Relaxed point defects in Bi2Se2S (Pnma)

Each is one defect in a periodic cell, named by the atoms that it adds and removes. Nearby atoms may have rearranged, and its site needn't be the most stable one. Unless it was free, the lattice is the bulk crystal's, which may come from another functional.

One interstitial H atom (Bi24HS12Se24, charge +1), loosely relaxed in r2SCAN+rVV10:
61
Lattice="0 0 11.3681 11.6474 0 0 0 12.2513 0" pbc="T T T"
Bi 7.734 3.105 0.333
Bi 7.726 11.189 0.344
Bi 7.749 7.148 0.497
S 1.405 3.054 0.602
S 1.381 7.122 0.611
S 1.398 11.186 0.607
Se 5.243 3.083 1.485
Se 5.216 7.144 1.527
Se 5.239 11.234 1.5
Bi 0.22 1.006 1.884
Bi 0.13 5.089 1.865
Bi 0.122 9.176 1.866
Se 8.454 1.022 2.206
Se 8.422 5.078 2.29
Se 8.413 9.206 2.3
Se 2.605 1.021 3.404
Se 2.57 5.109 3.398
Se 2.568 9.179 3.398
Bi 6.092 1.057 3.552
Bi 5.974 5.108 3.832
Bi 5.959 9.241 3.84
Se 11.005 3.052 4.14
Se 11.004 11.238 4.136
Se 11.021 7.143 4.157
S 7.161 3.053 5.078
S 7.203 7.177 5.061
S 7.113 11.313 5.095
Bi 1.839 3.091 5.225
Bi 1.841 11.198 5.225
Bi 1.862 7.143 5.263
Bi 9.732 1.026 6.103
Bi 9.757 5.123 6.093
Bi 9.755 9.182 6.092
S 4.448 5.089 6.31
S 4.439 9.142 6.319
S 4.42 0.964 6.406
Se 0.583 1.023 7.209
Se 0.606 5.105 7.194
Se 0.604 9.195 7.189
H 3.416 1.063 7.316
Bi 5.679 7.123 7.529
Bi 5.727 3.142 7.659
Bi 5.7 11.098 7.692
Se 9.066 3.073 7.957
Se 9.075 7.15 7.956
Se 9.064 11.223 7.957
Se 3.251 3.087 9.101
Se 3.234 7.153 9.091
Se 3.238 11.204 9.124
Bi 11.505 3.07 9.479
Bi 11.506 7.161 9.474
Bi 11.496 11.252 9.478
Se 6.445 1.011 9.837
Se 6.434 5.107 9.839
Se 6.425 9.16 9.865
S 10.259 5.131 10.746
S 10.254 9.21 10.746
S 10.268 1.047 10.752
Bi 3.952 1.027 10.972
Bi 3.924 5.142 10.968
Bi 3.916 9.148 10.99

One interstitial H atom (Bi24HS12Se24, charge -1), loosely relaxed in r2SCAN+rVV10:
61
Lattice="0 0 11.3681 11.6474 0 0 0 12.2513 0" pbc="T T T"
Bi 7.681 7.183 0.435
S 1.469 2.997 0.548
Bi 7.806 3.091 0.534
S 1.405 7.255 0.541
Bi 7.679 11.238 0.452
S 1.358 11.212 0.609
H 10.294 3.143 1.325
Se 5.183 7.168 1.547
Se 5.249 3.069 1.553
Se 5.189 11.234 1.561
Bi 11.338 4.711 1.699
Bi 0.107 1.045 1.755
Bi 0.119 9.146 1.793
Se 8.403 0.992 2.342
Se 8.356 5.18 2.341
Se 8.396 9.195 2.318
Se 2.577 1.04 3.389
Se 2.622 5.1 3.388
Se 2.568 9.196 3.395
Bi 5.935 1.034 3.842
Bi 5.783 5.119 3.908
Bi 5.953 9.216 3.864
Se 11.086 3.051 4.24
Se 11.036 7.13 4.169
Se 11.033 11.265 4.167
S 7.166 3.104 5.072
S 7.16 7.169 5.084
S 7.182 11.261 5.109
Bi 1.97 3.105 5.233
Bi 1.9 7.12 5.209
Bi 1.882 11.234 5.227
Bi 9.8 9.153 6.033
Bi 9.775 0.993 6.074
Bi 9.8 5.125 6.092
S 4.44 1.006 6.347
S 4.469 5.083 6.393
S 4.444 9.158 6.353
Se 0.608 1.019 7.233
Se 0.641 5.116 7.221
Se 0.631 9.211 7.173
Bi 5.709 3.025 7.612
Bi 5.751 7.163 7.632
Bi 5.639 11.212 7.641
Se 9.087 3.063 7.944
Se 9.096 7.17 7.942
Se 9.073 11.209 7.936
Se 3.271 3.064 9.114
Se 3.279 7.124 9.099
Se 3.217 11.236 9.13
Bi 11.53 3.047 9.383
Bi 11.476 11.229 9.416
Bi 11.585 7.231 9.515
Se 6.461 1.022 9.882
Se 6.464 5.091 9.883
Se 6.397 9.199 9.886
S 10.256 5.187 10.626
S 10.26 1.023 10.701
S 10.21 9.206 10.749
Bi 3.964 1.011 11.001
Bi 3.967 5.082 10.998
Bi 3.852 9.122 11.005
